Relaxed structures: Fm-3m Ag(100) on Cmcm HfSi2(010)

8 cells of Ag(100) on 5 of HfSi2(010), with [010] along [10-2]; the film is strained by −0.1% and −0.4% in the plane and +0.2% along its normal. The learned potential PET-MAD placed the film on the substrate, for up to three pairs of terminations. DFT then relaxed up to 6 Å on each side of the interface, with the rest of the substrate held and the rest of the film rigid, and the same atoms of each slab alone.

The interface (Ag48Hf20Si40), relaxed in r2SCAN+rVV10:
108
Lattice="-7.2765 3.6495 0 -3.6382 -7.299 0 0 0 38.4" pbc="T T F"
Si -4.549 -5.474 6.605
Si -8.187 -1.825 6.605
Si -4.549 -1.825 6.605
Si -0.911 -1.825 6.605
Si -4.549 1.825 6.605
Hf -10.008 -3.65 7.309
Hf -6.369 -3.65 7.309
Hf -2.731 -3.65 7.309
Hf -6.369 0 7.309
Hf -2.731 0 7.309
Si -6.368 -5.472 9.377
Si -2.73 -5.472 9.377
Si -8.19 -3.647 9.382
Si -4.551 -3.647 9.382
Si -6.368 -1.822 9.377
Si -2.73 -1.822 9.377
Si -8.19 0.003 9.382
Si -4.551 0.003 9.382
Si -0.913 0.003 9.382
Si -6.368 1.827 9.377
Hf -4.548 -5.474 11.492
Hf -8.186 -1.825 11.492
Hf -4.548 -1.825 11.492
Hf -0.91 -1.825 11.492
Hf -4.548 1.825 11.492
Si -10.005 -3.649 12.25
Si -6.367 -3.649 12.25
Si -2.729 -3.65 12.25
Si -6.367 0 12.25
Si -2.729 0 12.25
Si -8.186 -3.649 13.803
Si -4.548 -3.65 13.803
Si -8.186 0 13.803
Si -4.548 0 13.803
Si -0.91 0 13.803
Hf -6.367 -5.474 14.561
Hf -2.729 -5.474 14.561
Hf -6.367 -1.825 14.561
Hf -2.729 -1.825 14.561
Hf -6.367 1.825 14.561
Si -4.544 -5.475 16.686
Si -10.006 -3.651 16.685
Si -6.366 -3.648 16.676
Si -2.727 -3.649 16.679
Si -8.185 -1.823 16.677
Si -4.546 -1.824 16.677
Si -0.911 -1.821 16.686
Si -6.364 0.001 16.676
Si -2.724 0.004 16.685
Si -4.547 1.826 16.68
Hf -8.19 -3.614 18.749
Hf -4.578 -3.653 18.753
Hf -8.15 0.007 18.752
Hf -4.538 -0.031 18.75
Hf -0.906 0.002 18.816
Si -6.393 -5.453 19.479
Si -9.983 -1.795 19.475
Si -2.744 -1.849 19.47
Si -6.335 1.808 19.483
Si -6.364 -1.821 19.877
Ag -4.215 -5.267 21.456
Ag -9.799 -3.969 21.452
Ag -6.8 -3.855 21.489
Ag -4.327 -2.26 21.489
Ag -1.232 -2.019 21.45
Ag -8.396 -1.377 21.494
Ag -5.923 0.213 21.492
Ag -2.926 0.335 21.456
Ag -2.728 -3.644 23.464
Ag -0.906 0.002 23.548
Ag -4.548 1.831 23.46
Ag -6.363 -1.824 23.56
Ag -5.459 -4.568 23.769
Ag -9.1 -2.73 23.768
Ag -3.63 -0.909 23.768
Ag -7.274 0.919 23.767
Ag -3.633 -5.465 25.683
Ag -7.274 -3.649 25.68
Ag -4.543 -2.734 25.678
Ag -1.82 -1.829 25.682
Ag -8.186 -0.91 25.679
Ag -5.457 0.005 25.679
Ag -2.735 0.918 25.682
Ag -6.357 2.736 25.68
Ag -5.456 -4.559 27.7
Ag -2.727 -3.647 27.7
Ag -9.094 -2.734 27.7
Ag -6.365 -1.822 27.7
Ag -3.636 -0.91 27.7
Ag -0.908 0.003 27.7
Ag -7.275 0.915 27.7
Ag -4.546 1.827 27.7
Ag -3.639 -5.473 29.752
Ag -7.277 -3.648 29.752
Ag -4.548 -2.736 29.752
Ag -1.82 -1.824 29.752
Ag -8.187 -0.911 29.752
Ag -5.458 0.001 29.752
Ag -2.729 0.914 29.752
Ag -6.367 2.738 29.752
Ag -5.459 -4.559 31.766
Ag -2.731 -3.647 31.766
Ag -9.097 -2.734 31.766
Ag -6.369 -1.822 31.766
Ag -3.64 -0.91 31.766
Ag -0.911 0.003 31.766
Ag -7.278 0.915 31.766
Ag -4.55 1.827 31.766

The strained slab of Fm-3m Ag(100) alone (Ag48), relaxed in r2SCAN+rVV10:
48
Lattice="-7.2765 3.6495 0 -3.6382 -7.299 0 0 0 24" pbc="T T F"
Ag -3.642 -5.473 6.913
Ag -7.28 -3.649 6.913
Ag -4.552 -2.736 6.913
Ag -1.823 -1.824 6.913
Ag -8.19 -0.911 6.913
Ag -5.461 0.001 6.913
Ag -2.733 0.913 6.913
Ag -6.371 2.738 6.913
Ag -5.46 -4.562 8.928
Ag -2.731 -3.65 8.928
Ag -9.098 -2.737 8.928
Ag -6.369 -1.825 8.928
Ag -3.641 -0.912 8.928
Ag -0.912 0 8.928
Ag -7.279 0.912 8.928
Ag -4.55 1.825 8.928
Ag -3.639 -5.475 10.98
Ag -7.278 -3.65 10.98
Ag -4.549 -2.738 10.98
Ag -1.82 -1.825 10.98
Ag -8.187 -0.913 10.98
Ag -5.459 -0.001 10.98
Ag -2.73 0.912 10.98
Ag -6.368 2.736 10.98
Ag -5.457 -4.563 13.021
Ag -2.729 -3.65 13.021
Ag -9.096 -2.738 13.021
Ag -6.367 -1.825 13.021
Ag -3.638 -0.913 13.021
Ag -0.91 -0.001 13.021
Ag -7.277 0.912 13.021
Ag -4.548 1.824 13.021
Ag -3.641 -5.476 15.073
Ag -7.279 -3.652 15.073
Ag -4.55 -2.739 15.073
Ag -1.822 -1.827 15.073
Ag -8.189 -0.915 15.073
Ag -5.46 -0.002 15.073
Ag -2.731 0.91 15.073
Ag -6.369 2.735 15.073
Ag -5.461 -4.563 17.087
Ag -2.733 -3.65 17.087
Ag -9.099 -2.738 17.087
Ag -6.371 -1.825 17.087
Ag -3.642 -0.913 17.087
Ag -0.913 -0.001 17.087
Ag -7.28 0.912 17.087
Ag -4.552 1.824 17.087

The interface (Ag48Hf20Si40), relaxed in r2SCAN+rVV10:
108
Lattice="-7.2765 3.6495 0 -3.6382 -7.299 0 0 0 38.4" pbc="T T F"
Si -6.371 -5.476 6.805
Si -2.732 -5.476 6.805
Si -8.186 -3.646 6.814
Si -4.547 -3.646 6.814
Si -6.371 -1.827 6.805
Si -2.732 -1.827 6.805
Si -8.186 0.003 6.814
Si -4.547 0.003 6.814
Si -0.909 0.003 6.814
Si -6.371 1.823 6.805
Hf -4.549 -5.476 8.96
Hf -8.187 -1.827 8.96
Hf -4.549 -1.827 8.96
Hf -0.911 -1.827 8.96
Hf -4.549 1.823 8.96
Si -10.006 -3.651 9.62
Si -6.367 -3.651 9.62
Si -2.729 -3.651 9.62
Si -6.367 -0.002 9.62
Si -2.729 -0.002 9.62
Si -8.186 -3.649 11.197
Si -4.548 -3.65 11.197
Si -8.186 0 11.197
Si -4.548 0 11.197
Si -0.91 0 11.197
Hf -6.367 -5.474 11.956
Hf -2.729 -5.474 11.956
Hf -6.367 -1.825 11.956
Hf -2.729 -1.825 11.956
Hf -6.367 1.825 11.956
Si -4.548 -5.474 14.058
Si -10.005 -3.649 14.056
Si -6.367 -3.649 14.056
Si -2.729 -3.65 14.056
Si -8.186 -1.825 14.058
Si -4.548 -1.825 14.058
Si -0.91 -1.825 14.058
Si -6.367 0 14.056
Si -2.729 0 14.056
Si -4.548 1.825 14.058
Hf -4.546 -3.656 16.147
Hf -8.17 -3.639 16.148
Hf -4.545 0.01 16.147
Hf -0.923 0 16.147
Hf -8.18 0 16.157
Si -2.735 -5.48 16.941
Si -6.344 1.843 16.926
Si -6.362 -5.462 16.951
Si -6.319 -1.82 16.99
Si -2.776 -1.832 16.971
Si -8.156 -1.838 18.523
Si -0.92 -1.808 18.456
Si -4.551 -5.467 18.598
Si -4.539 1.857 18.577
Si -4.535 -1.83 18.757
Hf -2.676 -3.687 19.08
Hf -10.025 -3.641 19.054
Hf -6.345 -3.642 19.132
Hf -2.744 0.005 19.082
Hf -6.365 0.057 19.077
Ag -1.051 -2.072 21.098
Ag -7.583 -1.442 21.213
Ag -5.471 2.258 21.32
Ag -3.017 -5.769 21.427
Ag -4.671 -0.443 21.386
Ag -3.961 -3.081 21.48
Ag -1.983 0.636 21.628
Ag -6.561 -4.059 21.796
Ag -6.602 0.517 23.312
Ag -1.978 -3.965 23.37
Ag -7.412 3.215 23.416
Ag -8.46 -3.071 23.492
Ag -5.683 -2.115 23.534
Ag -2.875 -1.308 23.457
Ag -4.666 -4.91 23.626
Ag -3.89 1.375 23.581
Ag -6.582 -4.004 25.495
Ag -3.8 -3.072 25.51
Ag -10.174 -2.195 25.522
Ag -7.492 -1.247 25.488
Ag -4.757 -0.379 25.524
Ag -1.987 0.512 25.498
Ag -8.354 1.447 25.475
Ag -5.673 2.352 25.499
Ag -4.738 -4.928 27.532
Ag -2.009 -4.016 27.532
Ag -8.376 -3.104 27.532
Ag -5.647 -2.191 27.532
Ag -2.918 -1.279 27.532
Ag -0.19 -0.366 27.532
Ag -6.557 0.546 27.532
Ag -3.828 1.458 27.532
Ag -2.921 -5.842 29.584
Ag -6.559 -4.017 29.584
Ag -3.83 -3.105 29.584
Ag -1.102 -2.193 29.584
Ag -7.468 -1.28 29.584
Ag -4.74 -0.368 29.584
Ag -2.011 0.544 29.584
Ag -5.649 2.369 29.584
Ag -4.741 -4.928 31.598
Ag -2.013 -4.016 31.598
Ag -8.38 -3.104 31.598
Ag -5.651 -2.191 31.598
Ag -2.922 -1.279 31.598
Ag -0.193 -0.366 31.598
Ag -6.56 0.546 31.598
Ag -3.832 1.458 31.598

The interface (Ag48Hf20Si40), relaxed in r2SCAN+rVV10:
108
Lattice="-7.2765 3.6495 0 -3.6382 -7.299 0 0 0 38.4" pbc="T T F"
Hf -8.189 -3.652 6.899
Hf -4.551 -3.652 6.899
Hf -8.189 -0.002 6.899
Hf -4.551 -0.002 6.899
Hf -0.913 -0.002 6.899
Si -6.37 -5.476 7.106
Si -2.732 -5.476 7.106
Si -6.37 -1.827 7.106
Si -2.732 -1.827 7.106
Si -6.37 1.823 7.106
Si -4.549 -5.478 8.893
Si -8.187 -1.828 8.893
Si -4.549 -1.828 8.893
Si -0.91 -1.828 8.893
Si -4.549 1.821 8.893
Hf -10.005 -3.652 9.736
Hf -6.367 -3.652 9.736
Hf -2.729 -3.652 9.736
Hf -6.367 -0.003 9.736
Hf -2.729 -0.003 9.736
Si -6.367 -5.474 11.808
Si -2.729 -5.474 11.808
Si -8.186 -3.649 11.81
Si -4.548 -3.65 11.81
Si -6.367 -1.825 11.808
Si -2.729 -1.825 11.808
Si -8.186 0 11.81
Si -4.548 0 11.81
Si -0.91 0 11.81
Si -6.367 1.825 11.808
Hf -4.548 -5.474 13.91
Hf -8.186 -1.825 13.91
Hf -4.548 -1.825 13.91
Hf -0.91 -1.825 13.91
Hf -4.548 1.825 13.91
Si -10.005 -3.65 14.648
Si -6.365 -3.646 14.652
Si -2.727 -3.648 14.656
Si -6.368 0 14.656
Si -2.73 -0.004 14.653
Si -8.188 -3.647 16.201
Si -4.544 -3.644 16.204
Si -8.185 0.003 16.211
Si -4.549 -0.004 16.205
Si -0.905 -0.006 16.202
Hf -6.364 -5.474 16.937
Hf -2.729 -5.476 16.977
Hf -6.365 -1.827 16.977
Hf -2.733 -1.823 16.986
Hf -6.361 1.827 16.983
Si -4.557 -5.422 19.022
Si -6.416 -3.666 19.029
Si -2.664 0.017 19.037
Si -4.521 1.762 19.045
Si -2.685 -3.653 19.096
Si -10.005 -3.648 19.15
Si -8.184 -1.788 19.078
Si -6.405 0.004 19.077
Si -8.183 1.789 19.095
Si -4.558 -1.807 19.151
Ag -4.541 -6.644 21.233
Ag -8.011 -4.187 21.202
Ag -5.051 -3.712 21.183
Ag -3.821 0.187 21.273
Ag -2.522 -2.439 21.379
Ag -9.216 -1.623 21.403
Ag -6.36 -1.093 21.386
Ag -6.951 1.745 21.371
Ag -6.267 -5.397 23.305
Ag -9.914 -3.591 23.401
Ag -4.455 -1.767 23.409
Ag -3.574 -4.489 23.469
Ag -7.189 -2.705 23.463
Ag -1.728 -0.822 23.473
Ag -8.084 0.067 23.453
Ag -5.339 0.978 23.48
Ag -4.461 -6.311 25.46
Ag -8.085 -4.504 25.462
Ag -5.374 -3.591 25.463
Ag -2.644 -2.671 25.467
Ag -9.005 -1.769 25.462
Ag -6.264 -0.852 25.466
Ag -3.535 0.074 25.463
Ag -7.182 1.901 25.469
Ag -6.274 -5.409 27.502
Ag -3.545 -4.497 27.502
Ag -9.912 -3.584 27.502
Ag -7.183 -2.672 27.502
Ag -4.454 -1.759 27.502
Ag -1.726 -0.847 27.502
Ag -8.093 0.065 27.502
Ag -5.364 0.978 27.502
Ag -4.457 -6.323 29.553
Ag -8.095 -4.498 29.553
Ag -5.366 -3.586 29.553
Ag -2.638 -2.673 29.553
Ag -9.005 -1.761 29.553
Ag -6.276 -0.849 29.553
Ag -3.547 0.064 29.553
Ag -7.186 1.889 29.553
Ag -6.277 -5.409 31.568
Ag -3.549 -4.497 31.568
Ag -9.916 -3.584 31.568
Ag -7.187 -2.672 31.568
Ag -4.458 -1.76 31.568
Ag -1.73 -0.847 31.568
Ag -8.096 0.065 31.568
Ag -5.368 0.978 31.568
